Relaxed structures: R-3m SrZrN2(10-14) on F-43m GaAs(110)

3 cells of SrZrN2(10-14) on 3 of GaAs(110), with [20-2-1] along [1-1-2]; the film is strained by −2.2% and −3.2% in the plane and +1.4% along its normal. The learned potential PET-MAD placed the film on the substrate, for up to three pairs of terminations. DFT then relaxed up to 6 Å on each side of the interface, with the rest of the substrate held and the rest of the film rigid, and the same atoms of each slab alone.

The interface (36 As, 36 Ga, 60 N, 30 Sr and 30 Zr atoms), relaxed in r2SCAN+rVV10:
192
Lattice="3.9949 5.6497 0 -7.9899 5.6497 0 0 0 61.44" pbc="T T F"
As -0.008 1.229 6.847
As -4.003 6.878 6.847
As -0.008 6.878 6.847
Ga -2.005 2.421 7.517
Ga -6 8.071 7.517
Ga -2.005 8.071 7.517
Ga -0.001 0.015 9.001
Ga -3.996 5.665 9.001
Ga -0.001 5.665 9.001
As -5.995 4.246 9.101
As -2 4.246 9.101
As 1.995 4.246 9.101
As -0.001 1.387 11.067
Ga -1.998 2.811 11.098
As -3.996 7.037 11.067
As -0.001 7.037 11.067
Ga -5.993 8.46 11.098
Ga -1.998 8.46 11.098
Ga 0 0 13.08
As -5.992 4.237 13.08
As -1.998 4.237 13.08
As 1.998 4.237 13.08
Ga -3.995 5.65 13.08
Ga 0 5.65 13.08
As 0 1.412 15.078
Ga -1.998 2.825 15.078
Ga 1.998 2.825 15.078
As -3.995 7.062 15.078
As 0 7.062 15.078
Ga -1.998 8.475 15.078
Ga 0 0 17.075
As -5.992 4.237 17.075
As -1.998 4.237 17.075
As 1.998 4.237 17.075
Ga -3.995 5.65 17.075
Ga 0 5.65 17.075
As 0 1.412 19.073
Ga -1.998 2.825 19.073
Ga 1.998 2.825 19.073
As -3.995 7.062 19.073
As 0 7.062 19.073
Ga -1.998 8.475 19.073
Ga 0 0 21.07
As -5.992 4.237 21.07
As -1.998 4.237 21.07
As 1.998 4.237 21.07
Ga -3.995 5.65 21.07
Ga 0 5.65 21.07
As 0 1.412 23.067
Ga -1.998 2.825 23.067
Ga 1.998 2.825 23.067
As -3.995 7.062 23.067
As 0 7.062 23.067
Ga -1.998 8.475 23.067
As -6.002 4.251 25.039
Ga -3.986 5.64 25.045
Ga 0.013 5.641 25.031
Ga -0.004 0.027 25.143
As -1.976 4.221 25.063
As 1.998 4.223 25.07
Ga -1.89 2.744 27.017
As -4.021 7.136 27.025
As 0.008 7.151 26.974
Ga 1.905 2.84 27.089
Ga -2.013 8.573 27.081
As 0.027 1.269 27.298
Ga -4.038 5.249 28.493
Ga 0.074 5.356 28.535
As -1.951 4.157 29.017
As 1.963 4.045 29.229
As -1.922 9.627 29.285
Ga -3.982 11.143 29.569
N 0.034 0.379 31.426
Sr -0.164 3.031 31.491
Sr -5.386 6.827 31.568
Sr -2.748 4.929 31.913
N -2.583 2.273 32.164
N -5.26 4.244 32.245
N -0.304 5.535 32.334
Zr 1.788 5.803 32.267
N -2.98 7.447 32.339
Zr -0.736 7.771 32.345
Zr -3.392 9.513 32.323
N 2.356 3.603 32.412
N 1.875 5.776 34.372
N -0.804 7.647 34.445
N -3.471 9.563 34.414
Sr 0.367 0.847 34.48
Zr 2.277 3.546 34.543
Sr -2.306 2.681 34.59
Sr -4.991 4.581 34.633
Zr -0.38 5.427 34.602
Zr -3.049 7.313 34.62
N 0.114 3.316 34.816
N -2.534 5.211 34.761
N -5.203 7.078 34.811
N 2.292 3.557 36.897
N -0.372 5.44 36.897
N -3.035 7.323 36.897
Zr 0.089 3.271 37.07
Zr -2.574 5.154 37.07
Sr 2.085 6.097 37.069
Zr -5.238 7.037 37.07
Sr -0.578 7.98 37.069
Sr -3.241 9.863 37.069
N 0.547 1.102 37.242
N -2.116 2.986 37.242
N -4.779 4.869 37.242
N 0.054 3.217 39.368
N -2.609 5.1 39.368
N -5.273 6.983 39.368
Zr 0.515 1.048 39.541
Zr -2.149 2.931 39.541
Sr 2.511 3.874 39.54
Zr -4.812 4.814 39.541
Sr -0.153 5.757 39.54
Sr -2.816 7.641 39.54
N 2.305 6.412 39.714
N -0.359 8.296 39.714
N -3.022 10.179 39.714
N 0.48 0.994 41.84
N -2.184 2.877 41.84
N -4.847 4.761 41.84
Sr 0.273 3.534 42.012
Sr -2.39 5.418 42.012
Zr 2.272 6.358 42.013
Sr -5.053 7.301 42.012
Zr -0.391 8.241 42.013
Zr -3.055 10.124 42.013
N 2.73 4.19 42.185
N 0.067 6.073 42.185
N -2.596 7.956 42.185
N 2.237 6.304 44.311
N -0.426 8.187 44.311
N -3.09 10.071 44.311
Sr 0.699 1.312 44.483
Sr -1.964 3.195 44.483
Zr 2.698 4.135 44.484
Sr -4.628 5.078 44.483
Zr 0.034 6.018 44.484
Zr -2.629 7.902 44.484
N 0.493 3.85 44.657
N -2.171 5.733 44.657
N -4.834 7.617 44.657
N 2.663 4.081 46.783
N -0.001 5.965 46.783
N -2.664 7.848 46.783
Zr 0.46 3.795 46.956
Zr -2.203 5.679 46.956
Sr 2.456 6.622 46.955
Zr -4.867 7.562 46.956
Sr -0.207 8.505 46.955
Sr -2.87 10.388 46.955
N 0.918 1.627 47.128
N -1.745 3.51 47.128
N -4.408 5.394 47.128
N 0.425 3.742 49.254
N -2.238 5.625 49.254
N -4.902 7.508 49.254
Zr 0.886 1.573 49.427
Zr -1.778 3.456 49.427
Sr 2.882 4.399 49.426
Zr -4.441 5.339 49.427
Sr 0.219 6.282 49.426
Sr -2.445 8.165 49.426
N -1.319 1.288 49.6
N -3.982 3.171 49.6
N -6.646 5.054 49.6
N 0.852 1.529 51.716
N -1.811 3.412 51.716
N -4.474 5.295 51.716
Zr -1.313 1.296 51.907
Zr -3.976 3.179 51.907
Sr 0.631 4.038 51.876
Zr -6.639 5.062 51.907
Sr -2.033 5.921 51.876
Sr -4.696 7.804 51.876
N 3.105 4.715 52.048
N 0.442 6.598 52.048
N -2.221 8.481 52.048
N -1.389 1.186 54.133
N -4.052 3.069 54.133
Zr 3.046 4.633 54.143
N -6.715 4.952 54.133
Zr 0.383 6.516 54.143
Zr -2.28 8.399 54.143
N 0.876 4.388 54.362
N -1.787 6.271 54.362
N -4.45 8.154 54.362
Sr 1.056 1.812 54.638
Sr -1.608 3.695 54.638
Sr -4.271 5.578 54.638

The strained slab of R-3m SrZrN2(10-14) alone (60 N, 30 Sr and 30 Zr atoms), relaxed in r2SCAN+rVV10:
120
Lattice="3.9949 5.6497 0 -7.9899 5.6497 0 0 0 35.84" pbc="T T F"
Sr -0.059 3.025 6.518
Sr -2.722 4.909 6.52
Sr -5.386 6.791 6.519
N 0.113 0.443 6.791
N -2.55 2.326 6.791
N -5.213 4.21 6.791
N 2.377 3.646 7.026
N -0.286 5.529 7.026
Zr 1.938 5.852 7.015
N -2.949 7.412 7.026
Zr -0.725 7.736 7.015
Zr -3.389 9.618 7.016
N 1.882 5.772 9.109
N -0.781 7.655 9.109
N -3.445 9.538 9.109
Sr 0.368 0.807 9.275
Sr -2.295 2.69 9.275
Zr 2.305 3.545 9.255
Sr -4.959 4.573 9.275
Zr -0.358 5.429 9.254
Zr -3.021 7.312 9.254
N 0.144 3.313 9.447
N -2.52 5.196 9.446
N -5.183 7.08 9.447
N 2.311 3.55 11.571
N -0.352 5.434 11.571
N -3.015 7.317 11.571
Zr 0.109 3.264 11.744
Zr -2.555 5.148 11.744
Sr 2.105 6.091 11.742
Zr -5.218 7.031 11.744
Sr -0.559 7.974 11.742
Sr -3.222 9.857 11.742
N 0.567 1.096 11.916
N -2.096 2.979 11.916
N -4.76 4.863 11.916
N 0.074 3.211 14.042
N -2.59 5.094 14.042
N -5.253 6.977 14.042
Zr 0.534 1.042 14.215
Zr -2.129 2.925 14.215
Sr 2.53 3.868 14.214
Zr -4.792 4.808 14.215
Sr -0.133 5.751 14.214
Sr -2.796 7.634 14.214
N 2.324 6.406 14.388
N -0.339 8.29 14.388
N -3.002 10.173 14.388
N 0.499 0.988 16.514
N -2.164 2.871 16.514
N -4.827 4.754 16.514
Sr 0.293 3.528 16.686
Sr -2.37 5.412 16.686
Zr 2.292 6.352 16.687
Sr -5.034 7.295 16.686
Zr -0.372 8.235 16.687
Zr -3.035 10.118 16.687
N 2.75 4.184 16.859
N 0.087 6.067 16.859
N -2.577 7.95 16.859
N 2.257 6.298 18.985
N -0.407 8.181 18.985
N -3.07 10.064 18.985
Sr 0.719 1.306 19.157
Sr -1.945 3.189 19.157
Zr 2.717 4.129 19.158
Sr -4.608 5.072 19.157
Zr 0.054 6.012 19.158
Zr -2.609 7.895 19.158
N 0.512 3.844 19.331
N -2.151 5.727 19.331
N -4.814 7.61 19.331
N 2.682 4.075 21.457
N 0.019 5.958 21.457
N -2.644 7.842 21.457
Zr 0.48 3.789 21.63
Zr -2.184 5.673 21.63
Sr 2.476 6.616 21.628
Zr -4.847 7.556 21.63
Sr -0.187 8.499 21.628
Sr -2.851 10.382 21.628
N 0.938 1.621 21.802
N -1.725 3.504 21.802
N -4.388 5.388 21.802
N 0.445 3.736 23.928
N -2.219 5.619 23.928
N -4.882 7.502 23.928
Zr 0.905 1.567 24.101
Zr -1.758 3.45 24.101
Sr 2.902 4.393 24.1
Zr -4.421 5.333 24.101
Sr 0.238 6.276 24.1
Sr -2.425 8.159 24.1
N -1.3 1.282 24.274
N -3.963 3.165 24.274
N -6.626 5.048 24.274
N 0.872 1.523 26.39
N -1.791 3.406 26.39
N -4.455 5.289 26.39
Zr -1.293 1.29 26.581
Zr -3.956 3.173 26.581
Sr 0.65 4.032 26.55
Zr -6.62 5.056 26.581
Sr -2.013 5.915 26.55
Sr -4.676 7.798 26.55
N 3.125 4.708 26.722
N 0.462 6.592 26.722
N -2.202 8.475 26.722
N -1.369 1.18 28.806
N -4.032 3.063 28.806
Zr 3.066 4.626 28.817
N -6.695 4.946 28.806
Zr 0.403 6.51 28.817
Zr -2.261 8.393 28.817
N 0.896 4.381 29.036
N -1.767 6.264 29.036
N -4.431 8.148 29.036
Sr 1.075 1.806 29.312
Sr -1.588 3.689 29.312
Sr -4.251 5.572 29.312
